Relaxed point defects in AsY2Te2Rb (P-3m1)

Each is one defect in a periodic cell, named by the atoms that it adds and removes. Nearby atoms may have rearranged, and its site needn't be the most stable one. Unless it was free, the lattice is the bulk crystal's, which may come from another functional.

Te in place of one As atom (As19Rb20Te41Y40, charge +1), relaxed in r2SCAN+rVV10:
120
Lattice="-10.7719 -3.7315 -11.9386 10.7719 -3.7315 -11.9386 -2.1544 -11.1945 11.9386" pbc="T T T"
Rb -2.151 -11.197 -17.901
Rb -4.309 -7.46 -17.901
Rb 0.001 -7.463 -17.901
Te 0.006 -12.44 -15.34
Te -2.153 -8.706 -15.346
Te 2.158 -8.704 -15.343
Te -4.307 -4.971 -15.341
Te 0.001 -4.971 -15.343
Te 4.311 -4.97 -15.338
Y -2.153 -13.669 -13.566
Y -4.302 -9.947 -13.57
Y 0.003 -9.944 -13.568
Y 4.311 -9.948 -13.564
Y -6.451 -6.225 -13.566
Y -2.146 -6.22 -13.568
Y 2.151 -6.22 -13.566
Y 6.455 -6.222 -13.56
As 0.003 -14.921 -11.939
As -2.154 -11.193 -11.943
As 2.158 -11.192 -11.943
As -4.307 -7.462 -11.942
As 0.002 -7.461 -11.943
As 4.307 -7.463 -11.937
As -6.456 -3.734 -11.939
As -2.151 -3.731 -11.939
As 2.151 -3.732 -11.936
As 6.456 -3.731 -11.936
Y -4.317 -12.417 -10.321
Y 0.013 -12.415 -10.327
Y -6.45 -8.724 -10.321
Y -2.15 -8.701 -10.33
Y 2.152 -8.705 -10.322
Y 6.444 -8.732 -10.315
Y -4.281 -4.976 -10.322
Y -0.001 -4.977 -10.317
Y 4.28 -4.976 -10.318
Y -2.153 -16.025 -10.236
Y 8.485 -5.051 -10.236
Y -8.491 -5.047 -10.237
Te -4.3 -17.422 -8.55
Te -10.774 -6.207 -8.553
Te -0.007 -17.42 -8.549
Te -6.457 -13.68 -8.536
Te 2.147 -13.686 -8.539
Te -2.152 -13.613 -8.497
Te 4.3 -9.953 -8.534
Te -8.611 -9.948 -8.536
Te -4.297 -9.943 -8.542
Te -0.006 -9.949 -8.548
Te -6.403 -6.254 -8.497
Te 6.399 -6.256 -8.493
Te -2.151 -6.221 -8.537
Te 2.151 -6.223 -8.535
Rb -4.313 -14.93 -5.963
Rb 0.004 -14.931 -5.962
Rb 4.309 -14.93 -5.977
Rb -6.431 -11.174 -5.994
Rb 2.122 -11.189 -5.994
Rb 6.463 -11.191 -5.978
Rb -8.618 -7.467 -5.959
Rb -0.002 -7.493 -5.989
Rb -6.463 -3.728 -5.96
Rb -2.158 -3.728 -5.975
Rb 2.158 -3.728 -5.974
Rb -2.151 -11.165 -5.948
Rb -4.276 -7.47 -5.943
Rb 4.277 -7.484 -5.943
Te 8.617 -12.453 -3.378
Te -8.552 -12.402 -3.444
Te -4.304 -12.435 -3.403
Te -0.003 -12.437 -3.401
Te 4.249 -12.404 -3.44
Te -6.454 -8.705 -3.403
Te -2.148 -8.71 -3.389
Te 2.144 -8.715 -3.395
Te 6.457 -8.71 -3.401
Te -4.301 -4.973 -3.398
Te -0.002 -5.045 -3.44
Te 4.304 -4.979 -3.401
Te -2.146 -1.238 -3.389
Te 2.145 -1.236 -3.386
Y -10.638 -13.607 -1.701
Y 6.334 -13.612 -1.699
Y -0.001 -2.634 -1.701
Y -6.434 -13.682 -1.619
Y -2.153 -13.681 -1.62
Y 2.128 -13.682 -1.616
Y -4.306 -9.953 -1.615
Y -0.004 -9.958 -1.607
Y -8.599 -9.927 -1.621
Y 4.296 -9.935 -1.615
Y -2.167 -6.243 -1.61
Y 2.163 -6.241 -1.616
As -6.461 -11.195 0.001
As -2.156 -11.197 0.006
As 2.152 -11.197 0.006
As 6.462 -11.191 0
As -4.312 -7.467 0.006
As 0 -7.465 0.006
As 4.309 -7.463 0.001
As -2.158 -3.737 0.003
As 2.157 -3.736 0.001
Te 0 0 -0.001
Y -8.608 -12.436 1.623
Y -4.305 -12.438 1.629
Y -0.008 -12.438 1.631
Y 4.297 -12.434 1.628
Y -6.465 -8.71 1.628
Y -2.157 -8.714 1.632
Y 2.148 -8.711 1.633
Y -0.001 -4.989 1.629
Te -6.465 -13.688 3.401
Te -2.156 -13.687 3.406
Te 2.153 -13.687 3.403
Te -4.312 -9.953 3.406
Te 0 -9.954 3.409
Te -2.16 -6.219 3.403
Rb -2.155 -11.196 5.964
Rb 2.155 -11.198 5.963
Rb 0 -7.46 5.961

As in place of one Te atom (As21Rb20Te39Y40, charge -1), relaxed in r2SCAN+rVV10:
120
Lattice="-10.7719 -3.7315 -11.9386 10.7719 -3.7315 -11.9386 -2.1544 -11.1945 11.9386" pbc="T T T"
Rb 0.097 -7.408 -18.019
Rb -4.302 -7.464 -17.913
Te -2.133 -8.695 -15.363
Te 2.154 -8.702 -15.355
Te 0.004 -4.977 -15.355
Te 4.306 -4.975 -15.355
Te 0.001 -12.441 -15.344
Te -4.311 -4.973 -15.344
Y 0.003 -9.953 -13.573
Y 4.305 -9.951 -13.573
Y -4.299 -9.944 -13.573
Y -2.155 -6.216 -13.573
Y 2.155 -6.22 -13.573
Y 6.466 -6.215 -13.576
Y -2.148 -13.698 -13.543
Y -6.474 -6.207 -13.543
As 4.307 -7.462 -11.951
As -4.298 -14.929 -11.93
As -0.001 -14.913 -11.946
As -2.152 -11.192 -11.946
As 2.154 -11.192 -11.945
As -8.616 -7.452 -11.931
As -4.306 -7.462 -11.946
As 0.001 -7.461 -11.949
As -6.453 -3.738 -11.946
As 6.462 -3.733 -11.946
Y -4.306 -12.446 -10.327
Y -0.001 -12.441 -10.319
Y -6.471 -8.698 -10.327
Y -2.158 -8.707 -10.328
Y 2.154 -8.707 -10.329
Y 6.46 -8.71 -10.331
Y -4.313 -4.972 -10.318
Y -0.003 -4.974 -10.329
Y 4.307 -4.974 -10.329
Y 8.62 -4.974 -10.321
Y -2.039 -16.239 -10.222
Y -8.621 -4.839 -10.221
As -0.002 -17.414 -8.7
Te -4.325 -17.42 -8.536
Te -6.469 -13.68 -8.547
Te -2.157 -13.668 -8.537
Te 2.156 -13.667 -8.534
Te -8.621 -9.954 -8.548
Te -4.311 -9.95 -8.548
Te 4.308 -9.95 -8.548
Te 0.001 -9.943 -8.545
Te -10.785 -6.232 -8.538
Te -6.455 -6.229 -8.536
Te -2.148 -6.222 -8.544
Te 2.152 -6.218 -8.545
Te 6.457 -6.224 -8.549
Rb 0 -15.04 -6.08
Rb -6.56 -3.674 -6.081
Rb -4.309 -14.928 -5.976
Rb 4.311 -14.925 -5.974
Rb -6.463 -11.193 -5.976
Rb -2.153 -11.199 -5.975
Rb 2.152 -11.196 -5.969
Rb 6.466 -11.191 -5.975
Rb -8.62 -7.462 -5.975
Rb -4.312 -7.458 -5.976
Rb 0 -7.46 -5.969
Rb 4.31 -7.463 -5.972
Rb 8.62 -7.457 -5.975
Rb -2.16 -3.73 -5.972
Rb 2.155 -3.726 -5.975
Te 0 -12.463 -3.426
Te -8.621 -12.441 -3.404
Te -4.317 -12.445 -3.407
Te 4.318 -12.441 -3.407
Te -6.472 -8.709 -3.407
Te -2.161 -8.71 -3.407
Te 2.163 -8.705 -3.401
Te 6.475 -8.704 -3.407
Te -4.329 -4.964 -3.426
Te -0.002 -4.964 -3.408
Te 4.315 -4.966 -3.408
Te -2.148 -1.239 -3.405
Te 2.156 -1.236 -3.404
Y -10.77 -13.68 -1.605
Y -6.48 -13.678 -1.604
Y -2.157 -13.684 -1.635
Y 2.159 -13.683 -1.635
Y 6.482 -13.674 -1.605
Y -8.622 -9.968 -1.604
Y -4.326 -9.962 -1.624
Y 0.001 -9.96 -1.639
Y 4.329 -9.956 -1.622
Y -2.161 -6.213 -1.639
Y 2.157 -6.201 -1.624
Y 0.015 -2.476 -1.605
As -4.308 -14.926 -0.007
As 0 -14.927 -0.012
As -6.472 -11.199 0.008
As -2.156 -11.198 -0.012
As 2.154 -11.196 -0.013
As -4.312 -7.462 -0.013
As -0.004 -7.465 -0.017
As 4.312 -7.46 -0.01
As -2.158 -3.731 -0.01
As -0.011 -0.006 -0.011
Y -4.325 -12.437 1.612
Y -0.001 -12.439 1.606
Y 4.322 -12.436 1.61
Y -6.471 -8.72 1.612
Y -2.155 -8.705 1.602
Y 2.153 -8.705 1.602
Y 0.006 -4.966 1.606
Y -8.738 -12.507 1.72
Te -6.451 -13.686 3.405
Te -2.154 -13.681 3.39
Te 2.152 -13.681 3.388
Te -0.001 -9.95 3.387
Te -4.306 -9.948 3.392
Te -2.156 -6.223 3.386
Rb -2.153 -11.195 5.963
Rb 2.156 -11.196 5.963
Rb -0.001 -7.46 5.962
Te -2.147 -8.708 8.534
